Relaxed structures from a DFT study of 1,3-dimethylimidazol-2-ylidene adsorbed on amorphous SiO2 with 4.1 Si-CH3 per nm²

They can include metastable forms and reference structures, such as a clean host or a free molecule. Learned potentials proposed many of the starting structures, and made any amorphous part.

A slab (C11H32N2O54Si29), relaxed in r2SCAN+rVV10 with the first 34 atoms held:
128
Lattice="12.0481 0 0 -0.1842 12.0409 0 0 0 32" pbc="T T F"
H 6.495 8.504 5
H 1.397 2.37 5.221
H 5.891 4.253 5.189
H 11.44 11.547 5.236
O 0.269 11.591 5.618
O 0.771 2.226 5.933
O 8.161 3.645 6.092
H 10.633 4.226 6.212
Si 6.606 3.958 6.436
Si 6.571 8.685 6.449
Si 0.771 0.764 6.654
O 7.192 10.182 6.744
H 2.94 4.14 6.884
Si 9.444 3.98 7.027
O 5.941 2.668 7.147
O 7.549 7.546 7.092
O 5.076 8.57 7.086
O 2.237 0.405 7.21
O 6.488 5.182 7.481
O 9.145 0.083 7.704
O 11.695 0.874 7.784
O 9.067 5.368 7.81
O 3.884 10.753 7.875
O 9.703 2.679 7.951
Si 7.654 6.183 7.968
Si 7.948 10.878 8
Si 3.326 0.06 8.346
Si 10.2 1.178 8.301
Si 4.285 9.267 8.312
O 8.806 9.659 8.647
O 2.967 8.441 8.835
O 6.863 11.426 9.101
O 5.329 9.28 9.562
O 2.308 11.819 9.685
Si 2.986 4.344 8.321
O 3.019 5.93 8.521
O 4.47 1.161 8.66
Si 5.332 2.528 8.654
O 4.337 3.742 8.985
O 1.726 3.637 9.05
O 7.372 6.472 9.546
Si 2.886 7.036 9.678
O 6.499 2.643 9.79
O 10.334 1.109 9.908
Si 9.242 9.53 10.197
O 10.699 10.163 10.409
O 11.669 3.341 10.494
Si 1.247 3.377 10.574
O 1.631 6.686 10.609
O 4.234 7.073 10.62
O 9.092 8.021 10.715
Si 7.115 11.49 10.708
O 8.997 3.188 10.786
Si 10.431 2.4 10.892
Si 5.02 8.458 10.936
Si 7.557 2.451 10.993
Si 7.75 7.142 10.971
Si 2.041 0.354 11.107
O 7.919 0.884 11.064
O 1.893 1.958 11.081
O 8.205 10.384 11.089
O 6.474 8.027 11.53
O 0.422 11.799 11.498
O 1.744 4.476 11.619
Si 11.364 10.68 11.787
O 5.906 11.276 11.76
O 4.016 9.354 11.852
O 8.139 6.102 12.132
Si 1.621 6.064 12.213
O 2.955 11.862 12.181
O 10.749 1.886 12.389
O -0.02 9.36 12.403
O 7.022 2.815 12.49
O 2.042 7.617 12.754
O 10.273 11.345 12.8
O 0.112 6.007 12.931
Si 3.401 10.461 12.879
H 8.98 3.593 13.204
H 10.538 4.355 13.215
H 1.999 2.467 13.331
H 4.416 7.561 13.444
Si 1.113 8.753 13.37
Si 5.997 11.276 13.416
Si 10.265 0.783 13.472
H 0.646 3.572 13.626
Si 8.783 5.97 13.633
C 9.58 4.314 13.734
H 7.125 9.18 13.717
C 2.708 5.386 13.79
O 2.135 9.949 13.754
H 8.323 10.458 13.751
O 6.187 0.767 13.926
O 8.726 1.142 13.85
Si 7.297 1.935 13.86
O 9.976 7.053 13.962
O 4.569 10.722 13.953
C 1.548 3.144 14.051
C 7.322 10.192 14.076
Si 11.54 6.706 14.276
N 2.486 4.197 14.415
C 4.158 7.357 14.474
H 6.545 5.706 14.627
N 3.605 6.016 14.598
O 0.293 8.103 14.615
H 0.252 0.556 14.832
H 9.752 3.964 14.751
H 7.183 7.351 14.835
H 3.441 8.098 14.818
C 7.436 6.29 14.861
C 11.258 0.819 15.023
H 1.304 2.608 14.964
H 5.048 7.402 15.093
H 7.285 10.189 15.169
C 7.05 2.917 15.395
H 6.058 3.373 15.372
H 11.216 1.79 15.519
H 7.782 3.696 15.576
C 3.226 4.09 15.564
H 10.855 0.073 15.712
H 11.586 4.609 15.651
C 3.935 5.236 15.678
C 11.775 5.671 15.799
H 7.757 6.051 15.878
H 0.756 5.788 16.147
H 7.072 2.217 16.234
H 3.185 3.215 16.188
H 4.645 5.562 16.417
H 11.122 6.025 16.601

A slab (C11H32N2O54Si29), relaxed in r2SCAN+rVV10 with the first 34 atoms held:
128
Lattice="12.0481 0 0 -0.1842 12.0409 0 0 0 32" pbc="T T F"
H 6.495 8.504 5
H 1.397 2.37 5.221
H 5.891 4.253 5.189
H 11.44 11.547 5.236
O 0.269 11.591 5.618
O 0.771 2.226 5.933
O 8.161 3.645 6.092
H 10.633 4.226 6.212
Si 6.606 3.958 6.436
Si 6.571 8.685 6.449
Si 0.771 0.764 6.654
O 7.192 10.182 6.744
H 2.94 4.14 6.884
Si 9.444 3.98 7.027
O 5.941 2.668 7.147
O 7.549 7.546 7.092
O 5.076 8.57 7.086
O 2.237 0.405 7.21
O 6.488 5.182 7.481
O 9.145 0.083 7.704
O 11.695 0.874 7.784
O 9.067 5.368 7.81
O 3.884 10.753 7.875
O 9.703 2.679 7.951
Si 7.654 6.183 7.968
Si 7.948 10.878 8
Si 3.326 0.06 8.346
Si 10.2 1.178 8.301
Si 4.285 9.267 8.312
O 8.806 9.659 8.647
O 2.967 8.441 8.835
O 6.863 11.426 9.101
O 5.329 9.28 9.562
O 2.308 11.819 9.685
Si 2.988 4.343 8.319
O 3.035 5.93 8.519
O 4.471 1.159 8.658
Si 5.332 2.526 8.654
O 1.724 3.639 9.041
O 4.335 3.738 8.986
O 7.377 6.467 9.553
Si 2.892 7.036 9.675
O 6.495 2.641 9.793
O 10.325 1.1 9.908
Si 9.246 9.526 10.196
O 10.707 10.146 10.414
O 11.656 3.334 10.461
Si 1.232 3.371 10.56
O 1.635 6.678 10.598
O 4.231 7.081 10.629
O 9.092 8.016 10.716
Si 7.12 11.489 10.708
O 8.992 3.187 10.778
Si 10.425 2.397 10.883
Si 5.013 8.471 10.939
Si 7.554 2.45 10.994
Si 7.742 7.151 10.977
Si 2.037 0.356 11.107
O 7.917 0.884 11.068
O 1.881 1.958 11.076
O 8.215 10.386 11.087
O 6.474 8.052 11.521
O 0.421 11.795 11.493
O 1.71 4.469 11.609
O 4.005 9.376 11.841
Si 11.365 10.677 11.791
O 5.914 11.269 11.761
Si 1.63 6.06 12.197
O 8.093 6.141 12.181
O 2.949 11.877 12.188
O 10.755 1.893 12.38
O -0.021 9.37 12.432
O 7.027 2.818 12.494
O 2.025 7.627 12.736
O 10.271 11.351 12.794
Si 3.404 10.478 12.884
O 0.146 5.992 12.965
H 10.536 4.376 13.14
H 8.967 3.631 13.159
H 1.882 2.505 13.414
H 3.901 7.765 13.424
Si 1.121 8.762 13.389
Si 6.008 11.275 13.417
Si 10.278 0.79 13.466
H 5.428 6.86 13.487
Si 8.808 5.994 13.65
H 0.601 3.696 13.694
C 9.595 4.331 13.687
C 2.788 5.376 13.698
H 8.33 10.443 13.743
O 8.741 1.146 13.848
H 7.124 9.17 13.751
O 2.152 9.948 13.766
O 6.203 0.766 13.924
Si 7.312 1.934 13.861
O 10.009 7.078 13.929
C 4.535 7.147 14.039
O 4.577 10.731 13.952
C 1.488 3.237 14.116
C 7.33 10.19 14.084
Si 11.558 6.715 14.289
N 2.497 4.248 14.403
N 3.782 5.962 14.411
O 0.314 8.105 14.636
H 9.793 3.95 14.687
H 0.283 0.601 14.805
H 6.7 5.652 14.91
H 4.819 7.684 14.942
C 11.282 0.829 15.008
C 7.581 6.282 15.009
H 7.274 7.328 15.039
H 1.242 2.754 15.058
H 7.305 10.212 15.176
C 7.086 2.902 15.407
H 6.1 3.37 15.404
H 11.217 1.791 15.52
C 3.283 4.148 15.523
C 4.097 5.229 15.528
H 7.833 3.665 15.593
H 10.909 0.06 15.689
H 11.472 4.652 15.726
C 11.747 5.699 15.831
H 8.059 6.053 15.965
H 7.108 2.188 16.234
H 3.189 3.328 16.212
H 4.86 5.542 16.217
H 0.742 5.748 16.152
H 11.145 6.133 16.633

A slab (C11H32N2O54Si29), relaxed in r2SCAN+rVV10 with the first 34 atoms held:
128
Lattice="12.0481 0 0 -0.1842 12.0409 0 0 0 32" pbc="T T F"
H 6.495 8.504 5
H 1.397 2.37 5.221
H 5.891 4.253 5.189
H 11.44 11.547 5.236
O 0.269 11.591 5.618
O 0.771 2.226 5.933
O 8.161 3.645 6.092
H 10.633 4.226 6.212
Si 6.606 3.958 6.436
Si 6.571 8.685 6.449
Si 0.771 0.764 6.654
O 7.192 10.182 6.744
H 2.94 4.14 6.884
Si 9.444 3.98 7.027
O 5.941 2.668 7.147
O 7.549 7.546 7.092
O 5.076 8.57 7.086
O 2.237 0.405 7.21
O 6.488 5.182 7.481
O 9.145 0.083 7.704
O 11.695 0.874 7.784
O 9.067 5.368 7.81
O 3.884 10.753 7.875
O 9.703 2.679 7.951
Si 7.654 6.183 7.968
Si 7.948 10.878 8
Si 3.326 0.06 8.346
Si 10.2 1.178 8.301
Si 4.285 9.267 8.312
O 8.806 9.659 8.647
O 2.967 8.441 8.835
O 6.863 11.426 9.101
O 5.329 9.28 9.562
O 2.308 11.819 9.685
Si 2.998 4.302 8.334
O 2.991 5.896 8.483
O 4.468 1.164 8.659
Si 5.357 2.517 8.665
O 4.368 3.743 8.989
O 1.78 3.614 9.158
O 7.34 6.445 9.536
Si 2.844 7.031 9.594
O 6.514 2.617 9.811
O 10.34 1.084 9.901
Si 9.222 9.484 10.205
O 1.416 6.817 10.333
O 10.697 10.056 10.444
O 11.711 3.268 10.576
O 4.144 7.033 10.583
Si 1.28 3.341 10.678
O 9.045 7.971 10.716
Si 7.106 11.456 10.711
O 9.023 3.143 10.807
Si 10.444 2.333 10.933
Si 4.982 8.401 10.913
Si 7.581 2.405 11.016
Si 7.708 7.086 10.975
Si 2.026 0.32 11.13
O 7.935 0.838 11.058
O 8.192 10.345 11.093
O 1.973 1.954 11.213
O 0.35 11.842 11.382
O 6.418 7.956 11.514
O 1.662 4.598 11.656
O 5.883 11.235 11.744
Si 1.191 6.159 11.809
Si 11.441 10.611 11.766
O 3.983 9.254 11.856
O 8.046 6.019 12.119
O 0.288 9.348 12.231
O 2.821 11.685 12.236
O 10.736 1.777 12.409
O 7.057 2.731 12.518
O 11.763 6.187 12.481
H 4.364 3.001 12.629
H 4.847 5.714 12.795
O 1.981 7.234 12.764
Si 3.393 10.324 12.926
O 10.387 11.209 12.861
H 8.88 3.513 13.247
H 10.406 4.308 13.17
Si 1.173 8.554 13.33
C 4.129 3.713 13.402
Si 5.998 11.212 13.406
Si 10.301 0.667 13.51
C 4.366 5.043 13.486
C 9.48 4.257 13.742
Si 8.616 5.884 13.657
H 7.099 9.096 13.721
H 8.317 10.358 13.708
O 8.742 0.994 13.849
O 2.266 9.611 13.848
O 6.193 0.699 13.917
Si 7.335 1.84 13.894
O 4.57 10.674 13.948
Si 11.367 6.634 14.043
O 9.787 6.999 13.978
H 2.213 1.748 14.109
C 7.316 10.113 14.05
H 4.162 7.484 14.398
O 0.134 8.011 14.432
N 3.452 3.372 14.558
N 3.821 5.451 14.692
H 6.843 7.178 14.725
H 0.302 0.542 14.847
H 3.795 1.316 14.786
C 2.975 2.034 14.837
H 9.717 3.929 14.751
H 6.458 5.457 14.78
H 11.896 4.36 14.913
C 7.265 6.182 14.872
C 11.307 0.802 15.04
H 7.296 10.131 15.143
C 3.889 6.806 15.204
C 11.913 5.383 15.283
C 3.245 4.431 15.391
H 11.278 1.81 15.457
C 7.095 2.779 15.452
H 6.086 3.198 15.465
H 0.896 5.585 15.582
H 2.916 7.096 15.599
H 7.802 3.576 15.653
H 10.932 0.111 15.798
H 2.544 2.039 15.835
H 7.658 6.14 15.89
H 4.626 6.878 16.004
H 11.299 5.431 16.186
H 7.155 2.055 16.269

A slab (C11H32N2O54Si29), relaxed in r2SCAN+rVV10 with the first 34 atoms held:
128
Lattice="12.0481 0 0 -0.1842 12.0409 0 0 0 32" pbc="T T F"
H 6.495 8.504 5
H 1.397 2.37 5.221
H 5.891 4.253 5.189
H 11.44 11.547 5.236
O 0.269 11.591 5.618
O 0.771 2.226 5.933
O 8.161 3.645 6.092
H 10.633 4.226 6.212
Si 6.606 3.958 6.436
Si 6.571 8.685 6.449
Si 0.771 0.764 6.654
O 7.192 10.182 6.744
H 2.94 4.14 6.884
Si 9.444 3.98 7.027
O 5.941 2.668 7.147
O 7.549 7.546 7.092
O 5.076 8.57 7.086
O 2.237 0.405 7.21
O 6.488 5.182 7.481
O 9.145 0.083 7.704
O 11.695 0.874 7.784
O 9.067 5.368 7.81
O 3.884 10.753 7.875
O 9.703 2.679 7.951
Si 7.654 6.183 7.968
Si 7.948 10.878 8
Si 3.326 0.06 8.346
Si 10.2 1.178 8.301
Si 4.285 9.267 8.312
O 8.806 9.659 8.647
O 2.967 8.441 8.835
O 6.863 11.426 9.101
O 5.329 9.28 9.562
O 2.308 11.819 9.685
Si 2.996 4.308 8.336
O 2.965 5.901 8.486
O 4.466 1.172 8.661
Si 5.359 2.524 8.672
O 4.371 3.757 8.981
O 1.789 3.624 9.178
O 7.337 6.446 9.535
Si 2.834 7.033 9.601
O 6.505 2.645 9.834
O 10.325 1.087 9.902
Si 9.219 9.48 10.205
O 1.411 6.827 10.358
O 10.708 10.021 10.43
O 11.703 3.276 10.55
O 4.14 7.024 10.581
Si 1.27 3.338 10.688
O 9.03 7.972 10.736
Si 7.101 11.46 10.704
O 9.018 3.142 10.846
Si 10.444 2.337 10.931
Si 4.965 8.401 10.909
O 7.91 0.847 11.044
Si 7.565 2.413 11.049
Si 7.688 7.09 10.974
Si 2.031 0.321 11.132
O 8.209 10.368 11.086
O 1.973 1.958 11.225
O 0.341 11.859 11.313
O 6.41 7.976 11.501
O 1.616 4.597 11.693
Si 11.486 10.6 11.718
O 5.861 11.22 11.71
Si 1.126 6.158 11.817
O 3.94 9.239 11.838
O 7.983 6.008 12.123
O 0.391 9.366 12.147
O 2.781 11.655 12.262
O 10.797 1.782 12.396
O 11.662 6.224 12.431
H 5.633 5.192 12.515
O 7.064 2.714 12.569
O 1.912 7.177 12.834
Si 3.378 10.294 12.938
O 10.472 11.182 12.854
H 10.323 4.354 13.236
Si 1.147 8.553 13.325
H 8.876 3.438 13.354
H 4.449 4.2 13.352
C 5.057 5.103 13.435
Si 5.999 11.202 13.37
Si 10.353 0.646 13.468
H 4.384 5.967 13.518
H 7.377 9.207 13.536
H 8.367 10.634 13.593
O 8.775 0.908 13.701
Si 8.47 5.83 13.682
C 9.405 4.249 13.817
H 5.944 7.676 13.835
O 6.191 0.679 13.898
Si 7.388 1.763 13.905
O 2.268 9.564 13.88
C 7.432 10.214 13.935
O 4.593 10.62 13.927
Si 11.248 6.68 13.986
O 9.641 6.957 14.024
O -0.021 8.087 14.343
N 5.952 4.945 14.571
H 0.333 0.747 14.836
H 9.661 3.993 14.841
H 11.961 4.445 14.842
C 6.949 6.028 14.843
C 6.25 7.387 14.838
C 11.309 0.835 15.026
H 7.444 10.172 15.026
C 11.899 5.463 15.225
H 6.912 8.152 15.224
H 11.122 1.808 15.486
H 0.855 5.78 15.514
H 5.364 7.342 15.475
C 7.431 2.42 15.613
H 11.035 0.06 15.744
H 7.841 3.411 15.771
C 5.353 4.703 15.824
H 4.432 4.146 15.89
H 6.426 2.41 16.029
H 11.287 5.448 16.13
H 8.027 1.691 16.173
N 7.343 5.658 16.24
H 8.905 7.028 16.475
C 6.159 5.118 16.804
C 8.044 6.654 17.03
H 7.419 7.511 17.316
H 6.072 4.976 17.869
H 8.407 6.179 17.943
